Relaxed point defects in Cu2CdGeTe3Se (Cm)

Each is one defect in a periodic cell, named by the atoms that it adds and removes. Nearby atoms may have rearranged, and its site needn't be the most stable one. Unless it was free, the lattice is the bulk crystal's, which may come from another functional.

Zr in place of one Cu atom (Cd6Cu11Ge6Se6Te18Zr, charge +3), loosely relaxed in r2SCAN+rVV10:
48
Lattice="-4.2197 -8.5692 5.8391 4.2197 -8.5692 -5.8391 8.6083 -4.2846 5.8458" pbc="T T T"
Se 4.111 -8.805 -4.311
Te 6.433 -10.854 -1.311
Te 2.135 -10.652 -1.293
Te 2.123 -6.554 -1.309
Cu 4.284 -10.804 0.047
Zr 0.018 -15.236 0.078
Cu 4.315 -14.844 0.068
Cu 8.548 -10.637 0.1
Cu 4.244 -6.294 0.065
Te 8.73 -12.897 1.228
Te 4.479 -8.551 1.231
Te 0.214 -4.293 1.201
Te 0.17 -12.763 1.322
Se 4.206 -12.832 1.285
Se -0.084 -8.582 1.274
Se 8.439 -8.555 1.268
Se 4.157 -4.263 1.285
Ge 6.582 -16.994 2.724
Cd 6.403 -12.81 2.811
Cd 2.135 -8.57 2.785
Ge 6.554 -8.564 2.818
Ge 2.279 -4.264 2.832
Cd 2.293 -17.158 2.929
Ge 2.395 -12.849 2.886
Cd 10.519 -8.607 2.883
Ge 10.674 -12.889 2.961
Te 6.376 -19.135 4.345
Te -1.931 -6.504 4.318
Te 2.168 -6.305 4.436
Te 6.414 -15.079 4.466
Te 2.136 -14.868 4.495
Te 2.186 -10.816 4.475
Te -2.068 -10.6 4.48
Te 6.483 -10.571 4.466
Te 6.45 -6.536 4.463
Cu 4.273 -15.109 5.838
Cu 8.541 -14.835 5.784
Cu 0.055 -10.841 5.841
Cu 4.333 -10.584 5.81
Cu 4.29 -6.544 5.801
Cu 8.603 -6.336 5.791
Cu 8.578 -10.846 5.87
Te 4.525 -12.838 7.006
Te 0.258 -8.58 7.02
Se 4.245 -8.563 7.054
Cd 2.174 -12.969 8.529
Cd 6.437 -8.413 8.506
Ge 6.608 -12.959 8.579

Zr in place of one Cu atom (Cd6Cu11Ge6Se6Te18Zr, charge +1), loosely relaxed in r2SCAN+rVV10:
48
Lattice="-4.2197 -8.5692 5.8391 4.2197 -8.5692 -5.8391 8.6083 -4.2846 5.8458" pbc="T T T"
Se 4.166 -8.788 -4.459
Ge 2.163 -8.615 -2.933
Te 6.407 -10.818 -1.346
Te 2.133 -10.604 -1.266
Te 2.106 -6.56 -1.331
Cu 4.226 -6.291 0.043
Zr -0.038 -15.125 0.113
Cu 4.39 -14.784 0.108
Cu 4.289 -10.788 0.058
Cu 8.514 -10.632 0.077
Te 8.744 -12.877 1.245
Te 4.469 -8.534 1.248
Te 0.186 -4.308 1.235
Se 4.253 -12.79 1.34
Se -0.083 -8.59 1.253
Se 8.44 -8.574 1.279
Se 4.149 -4.251 1.263
Te 0.156 -12.687 1.403
Ge 6.563 -17.07 2.737
Cd 2.094 -8.579 2.777
Ge 6.552 -8.567 2.826
Ge 2.28 -4.256 2.827
Cd 2.235 -17.124 2.859
Ge 2.376 -12.779 2.9
Cd 6.44 -12.841 2.867
Cd 10.529 -8.572 2.907
Te 6.346 -19.205 4.329
Te -2.053 -10.557 4.443
Te 6.459 -6.527 4.447
Te 2.198 -6.299 4.431
Te 6.418 -15.128 4.477
Te 2.127 -14.862 4.472
Te 2.212 -10.757 4.536
Te 6.473 -10.57 4.486
Te -1.961 -6.426 4.5
Cu 8.626 -6.41 5.747
Cu 4.257 -15.162 5.797
Cu 8.534 -14.848 5.802
Cu 0.043 -10.809 5.847
Cu 4.311 -6.522 5.806
Cu 8.575 -10.843 5.884
Cu 4.351 -10.561 5.878
Te 4.52 -12.881 6.974
Te 0.243 -8.529 7.004
Se 4.284 -8.526 7.103
Cd 2.185 -12.961 8.487
Ge 6.601 -12.814 8.606
Cd 6.444 -8.444 8.62

Zr in place of one Cu atom (Cd6Cu11Ge6Se6Te18Zr, charge -1), loosely relaxed in r2SCAN+rVV10:
48
Lattice="-4.2197 -8.5692 5.8391 4.2197 -8.5692 -5.8391 8.6083 -4.2846 5.8458" pbc="T T T"
Se 4.509 -8.706 -4.736
Ge 2.388 -8.751 -2.952
Te 6.386 -10.789 -1.367
Te 2.047 -6.657 -1.266
Te 2.034 -10.686 -1.105
Zr 0.016 -15.067 0.006
Cu 4.466 -14.756 0.106
Cu 4.278 -10.818 0.068
Cu 8.502 -10.678 0.065
Cu -0.078 -6.566 0.114
Cu 4.159 -6.269 0.062
Te 4.456 -17.048 1.186
Se -0.134 -8.651 1.248
Te 4.463 -8.542 1.229
Te 8.772 -12.878 1.305
Se 8.434 -8.611 1.273
Te 0.165 -4.281 1.254
Se 4.13 -4.207 1.252
Se 4.396 -12.795 1.369
Te 0.091 -12.83 1.563
Ge 6.594 -17.087 2.721
Cd 2.064 -8.576 2.737
Cd 10.668 -16.921 2.824
Ge 6.541 -8.589 2.826
Ge 2.264 -4.226 2.82
Cd 2.26 -17.053 2.883
Cd 6.536 -12.876 2.917
Ge 2.438 -12.756 2.895
Cd 10.44 -8.745 2.979
Te 6.333 -19.266 4.297
Te -2.003 -10.648 4.353
Te 6.496 -6.52 4.431
Te 2.247 -6.299 4.388
Te 6.391 -15.168 4.499
Te 2.087 -14.831 4.522
Te 6.463 -10.578 4.51
Te -1.867 -6.347 4.454
Te 2.211 -10.7 4.556
Cu 8.692 -6.451 5.684
Cu 4.223 -15.199 5.799
Cu 4.358 -6.469 5.8
Cu 8.437 -15.025 5.946
Cu 0.035 -10.735 5.859
Cu 4.343 -10.527 5.902
Te 4.508 -12.887 6.934
Se 4.34 -8.478 7.087
Cd 2.175 -12.991 8.433
Ge 6.567 -12.817 8.629

Zr in place of one Cu atom (Cd6Cu11Ge6Se6Te18Zr, charge -3), loosely relaxed in r2SCAN+rVV10:
48
Lattice="-4.2197 -8.5692 5.8391 4.2197 -8.5692 -5.8391 8.6083 -4.2846 5.8458" pbc="T T T"
Se 4.451 -8.814 -4.582
Ge 2.481 -8.808 -2.728
Te 6.454 -10.825 -1.417
Te 1.985 -6.593 -1.24
Te 2.029 -10.793 -0.844
Te 2.063 -14.592 -0.689
Cu 4.266 -6.343 -0.152
Cu 8.606 -10.643 -0.011
Cu 4.507 -14.74 0.12
Cu 4.404 -10.927 0.115
Cu -0.062 -6.676 0.237
Se 4.12 -4.284 1.104
Te 9.089 -12.848 1.214
Te 4.399 -8.571 1.151
Se 8.304 -8.578 1.198
Se -0.241 -8.769 1.312
Te 0.071 -4.371 1.39
Se 4.815 -12.826 1.47
Te -0.488 -12.933 1.7
Ge 2.392 -12.846 2.277
Ge 6.611 -16.976 2.621
Cd 2.013 -8.654 2.697
Cd 2.381 -17.087 2.822
Ge 6.442 -8.584 2.76
Ge 2.312 -4.275 2.771
Ge -2.071 -8.198 2.931
Cd 10.585 -16.986 3.026
Cd 6.939 -12.777 2.957
Cd 10.027 -8.566 3.19
Te 6.274 -19.207 4.042
Te 2.174 -14.78 4.272
Te 2.247 -10.904 4.289
Te 2.243 -6.35 4.35
Te -2.102 -10.467 4.426
Te 6.486 -6.52 4.381
Te 6.443 -15.118 4.463
Te 6.513 -10.513 4.537
Cu 4.226 -15.133 5.71
Cu 0.1 -10.846 5.654
Cu 4.283 -10.617 5.762
Cu 4.359 -6.5 5.797
Cu 8.616 -6.541 5.791
Zr 8.2 -19.46 6.069
Cu 8.364 -15.181 6.063
Te 0.322 -8.564 6.872
Te 4.538 -12.894 6.96
Se 4.371 -8.556 7.053
Cd 2.145 -13.038 8.305

Zr in place of one Cu atom (Cd6Cu11Ge6Se6Te18Zr, charge -2, atomic moments summing to 0.7 μB), loosely relaxed in r2SCAN+rVV10:
48
Lattice="-4.2197 -8.5692 5.8391 4.2197 -8.5692 -5.8391 8.6083 -4.2846 5.8458" pbc="T T T"
Se 4.243 -8.934 -4.326
Ge 2.247 -8.765 -2.781
Te 6.499 -10.83 -1.405
Te 2.067 -6.565 -1.287
Te 2.135 -10.823 -1.034
Te 1.966 -14.754 -0.614
Cu 4.301 -6.324 -0.1
Cu 8.655 -10.581 -0.043
Cu 4.438 -14.752 0.125
Cu 4.429 -10.861 0.074
Cu 0.006 -6.672 0.199
Te 8.993 -12.847 1.131
Se 4.136 -4.28 1.142
Te 4.408 -8.553 1.18
Se -0.141 -8.754 1.281
Se 8.367 -8.579 1.254
Se 4.66 -12.793 1.418
Te 0.111 -4.403 1.384
Te -0.552 -12.781 1.471
Ge 2.286 -12.834 2.361
Ge 6.641 -16.976 2.63
Cd 2.358 -17.09 2.83
Cd 6.797 -12.734 2.843
Cd 2.052 -8.669 2.753
Ge 6.468 -8.605 2.761
Ge 2.33 -4.3 2.799
Ge -2 -8.18 2.88
Cd 10.613 -17.226 3.026
Cd 10.144 -8.446 3.221
Te 6.322 -19.201 4.036
Te 2.187 -14.79 4.298
Te 6.415 -15.07 4.379
Te 2.253 -10.914 4.351
Te 6.493 -6.541 4.37
Te 2.211 -6.358 4.396
Te 6.546 -10.531 4.534
Te -2.096 -10.371 4.533
Cu 4.25 -15.166 5.736
Cu 0.118 -10.828 5.725
Cu 8.453 -15.02 5.827
Cu 4.331 -10.646 5.79
Cu 4.364 -6.56 5.766
Cu 8.59 -6.539 5.82
Zr 8.098 -19.517 6.189
Te 0.34 -8.551 6.92
Te 4.576 -12.929 6.969
Se 4.392 -8.588 7.067
Cd 2.184 -13.042 8.315

Zr in place of one Cu atom (Cd6Cu11Ge6Se6Te18Zr, atomic moments summing to 0.7 μB), loosely relaxed in r2SCAN+rVV10:
48
Lattice="-4.2197 -8.5692 5.8391 4.2197 -8.5692 -5.8391 8.6083 -4.2846 5.8458" pbc="T T T"
Se 4.247 -8.791 -4.489
Ge 2.186 -8.653 -2.934
Te 6.4 -10.802 -1.363
Te 2.098 -6.56 -1.307
Te 2.109 -10.649 -1.205
Zr -0.037 -15.142 0.122
Cu 4.412 -14.775 0.1
Cu 4.296 -10.793 0.068
Cu 8.516 -10.644 0.053
Cu -0.04 -6.567 0.056
Cu 4.216 -6.28 0.06
Te 4.464 -17.071 1.183
Te 8.696 -12.872 1.25
Se -0.105 -8.616 1.241
Te 4.471 -8.534 1.247
Te 0.173 -4.306 1.241
Se 4.283 -12.794 1.348
Se 8.449 -8.588 1.265
Se 4.144 -4.226 1.261
Te 0.113 -12.731 1.457
Ge 6.597 -17.086 2.721
Cd 2.074 -8.572 2.749
Cd 10.669 -16.995 2.807
Ge 6.561 -8.572 2.82
Ge 2.269 -4.241 2.819
Cd 2.243 -17.09 2.852
Ge 2.376 -12.767 2.89
Cd 6.447 -12.85 2.883
Cd 10.496 -8.592 2.951
Te 6.359 -19.238 4.319
Te -2.047 -10.549 4.422
Te 6.474 -6.523 4.435
Te 2.212 -6.298 4.409
Te 6.416 -15.143 4.468
Te 2.116 -14.846 4.482
Te 2.194 -10.734 4.533
Te 6.473 -10.569 4.49
Te -1.955 -6.382 4.526
Cu 8.64 -6.419 5.74
Cu 4.254 -15.183 5.775
Cu 8.502 -14.91 5.833
Cu 4.329 -6.498 5.794
Cu 0.031 -10.767 5.863
Cu 4.34 -10.549 5.864
Te 4.507 -12.887 6.936
Se 4.326 -8.509 7.079
Cd 2.189 -12.966 8.461
Ge 6.579 -12.774 8.606

Zr in place of one Cu atom (Cd6Cu11Ge6Se6Te18Zr, charge +2, atomic moments summing to 0.6 μB), loosely relaxed in r2SCAN+rVV10:
48
Lattice="-4.2197 -8.5692 5.8391 4.2197 -8.5692 -5.8391 8.6083 -4.2846 5.8458" pbc="T T T"
Se 4.132 -8.817 -4.319
Ge 2.098 -8.62 -2.904
Te 6.423 -10.855 -1.32
Te 2.131 -10.645 -1.291
Te 2.114 -6.563 -1.327
Cu 4.281 -10.798 0.047
Cu 4.239 -6.302 0.039
Zr -0.034 -15.218 0.081
Cu 4.326 -14.824 0.069
Cu 8.547 -10.639 0.08
Te 8.738 -12.894 1.229
Te 4.475 -8.547 1.233
Te 0.198 -4.299 1.209
Se 4.212 -12.822 1.297
Se -0.087 -8.586 1.262
Se 8.445 -8.568 1.27
Se 4.143 -4.265 1.252
Te 0.15 -12.728 1.356
Ge 6.562 -17.028 2.719
Cd 6.408 -12.828 2.819
Cd 2.117 -8.578 2.782
Ge 6.557 -8.572 2.816
Ge 2.278 -4.266 2.82
Cd 2.282 -17.155 2.918
Ge 2.364 -12.823 2.871
Cd 10.532 -8.589 2.89
Te 6.331 -19.175 4.275
Te -1.944 -6.504 4.355
Te 6.451 -6.534 4.446
Te 2.168 -6.305 4.426
Te 6.412 -15.104 4.461
Te 2.142 -14.86 4.481
Te 2.191 -10.802 4.492
Te -2.082 -10.583 4.47
Te 6.474 -10.577 4.467
Cu 4.27 -15.131 5.83
Cu 8.535 -14.841 5.781
Cu 0.039 -10.823 5.833
Cu 4.332 -10.571 5.831
Cu 4.29 -6.534 5.786
Cu 8.594 -6.348 5.792
Cu 8.576 -10.847 5.868
Te 4.536 -12.853 6.99
Te 0.242 -8.558 7.006
Se 4.251 -8.543 7.067
Cd 2.172 -12.98 8.481
Cd 6.435 -8.446 8.545
Ge 6.606 -12.917 8.585
